Relaxed surfaces of GaBi (F-43m)

Miller indices refer to the conventional cell with roughly a = 6.3 Å. A slab's termination, or an adsorbate's site, needn't be the most stable one. Unless it was free, the lattice is the bulk crystal's, which may come from another functional.

A (310) slab (15 Bi and 15 Ga atoms), relaxed in r2SCAN+rVV10:
30
Lattice="6.3178 0 0 0 9.9893 0 0 0 28.445" pbc="T T F"
Bi 3.788 3.53 7.333
Bi 5.975 5.634 7.942
Ga 4.489 1.385 8.847
Bi 3.185 8.915 8.946
Ga 0.037 9.018 8.946
Ga 1.685 4.128 9.086
Ga 4.851 6.902 10.138
Bi 0.389 2 10.345
Bi 3.151 5.042 11.246
Ga 1.901 9.827 11.224
Ga 4.837 3.045 12.123
Bi 0.128 7.939 12.197
Bi 3.344 0.998 13.213
Ga 1.673 5.969 13.324
Bi 0.019 3.996 14.223
Ga 4.918 8.99 14.223
Ga 1.673 2.023 15.121
Bi 3.344 6.993 15.232
Bi 0.128 0.052 16.248
Ga 4.837 4.946 16.322
Bi 3.151 2.95 17.199
Ga 1.901 8.154 17.221
Bi 0.389 5.992 18.1
Ga 4.851 1.089 18.307
Ga 1.685 3.863 19.36
Ga 0.037 8.963 19.499
Bi 3.185 9.066 19.499
Ga 4.489 6.606 19.598
Bi 5.975 2.358 20.503
Bi 3.788 4.462 21.112

A (210) slab (22 Bi and 22 Ga atoms), relaxed in r2SCAN+rVV10:
44
Lattice="6.3178 0 0 0 14.127 0 0 0 29.9997" pbc="T T F"
Bi 0.575 0.556 7.445
Bi 6.285 9.915 8.342
Bi 2.848 2.495 8.36
Ga 1.299 12.312 8.569
Ga 3.079 5.416 9.185
Ga 4.876 0.852 9.345
Bi 6.225 5.508 9.743
Ga 1.28 7.932 9.727
Bi 3.467 12.721 10.124
Ga 1.659 3.484 10.717
Ga 4.95 10.492 10.685
Bi 3.327 8.412 11.488
Bi 0.044 1.456 11.576
Ga 4.952 6.251 12.079
Ga 1.715 13.447 12.137
Bi 0.125 11.302 12.845
Bi 3.249 4.234 12.865
Ga 1.703 9.199 13.569
Ga 4.806 2.139 13.692
Bi 0.115 7.057 14.229
Bi 3.257 14.113 14.309
Ga 1.677 4.944 15
Ga 4.88 12.008 15
Bi 3.257 9.903 15.691
Bi 0.115 2.832 15.771
Ga 4.806 7.75 16.308
Ga 1.703 0.69 16.431
Bi 3.249 5.655 17.135
Bi 0.125 12.713 17.155
Ga 4.952 3.638 17.921
Ga 1.715 10.569 17.863
Bi 0.044 8.433 18.424
Bi 3.327 1.477 18.512
Ga 1.659 6.405 19.283
Ga 4.95 13.524 19.315
Bi 3.467 11.295 19.876
Ga 1.28 1.957 20.273
Bi 6.225 4.381 20.256
Ga 4.876 9.037 20.655
Ga 3.079 4.473 20.815
Ga 1.299 11.704 21.43
Bi 2.848 7.394 21.639
Bi 6.285 14.101 21.658
Bi 0.575 9.333 22.555

A (511) slab (26 Bi and 26 Ga atoms), relaxed in r2SCAN+rVV10 with the first 24 atoms held:
52
Lattice="8.9347 0 0 -2.2337 11.6065 0 0 0 30.2662" pbc="T T F"
Bi 2.234 9.887 11.789
Bi 6.701 9.887 11.789
Ga 0 5.158 12.093
Ga 4.467 5.158 12.093
Bi 0 2.579 13.005
Bi 4.467 2.579 13.005
Ga 0 9.457 13.309
Ga 4.467 9.457 13.309
Bi 0 6.878 14.221
Bi 4.467 6.878 14.221
Ga 2.234 2.149 14.525
Ga 6.701 2.149 14.525
Bi 0 11.177 15.437
Bi 4.467 11.177 15.437
Ga 2.234 6.448 15.741
Ga 6.701 6.448 15.741
Bi 2.234 3.869 16.653
Bi 6.701 3.869 16.653
Ga 2.234 10.747 16.957
Ga 6.701 10.747 16.957
Bi 2.234 8.168 17.869
Bi 6.701 8.168 17.869
Ga 0 3.439 18.173
Ga 4.467 3.439 18.173
Bi 0.056 8.192 7.972
Ga 1.507 4.038 8.069
Bi 4.52 9.295 8.194
Ga 0.017 10.752 8.413
Bi 6.741 0.797 9.09
Ga 8.129 3.418 9.206
Bi 2.312 1.578 9.5
Ga 2.375 8.222 9.62
Ga 6.68 8.227 9.603
Bi 6.659 5.547 10.482
Bi 2.252 5.551 10.488
Ga -0.035 0.83 10.863
Ga 4.654 0.833 10.889
Bi 0.002 0.839 19.033
Bi 4.474 0.881 19.153
Ga -0.001 8.012 19.419
Ga 4.468 7.869 19.468
Bi 0.005 5.336 20.207
Bi 4.472 5.137 20.381
Ga 2.168 0.495 20.654
Ga 6.775 0.467 20.657
Ga 2.114 4.116 21.398
Ga 6.83 4.102 21.388
Bi 0.359 9.511 21.711
Bi 4.082 9.475 21.706
Ga 6.684 9.476 21.779
Bi 1.546 1.984 22.928
Bi 7.401 1.972 22.924
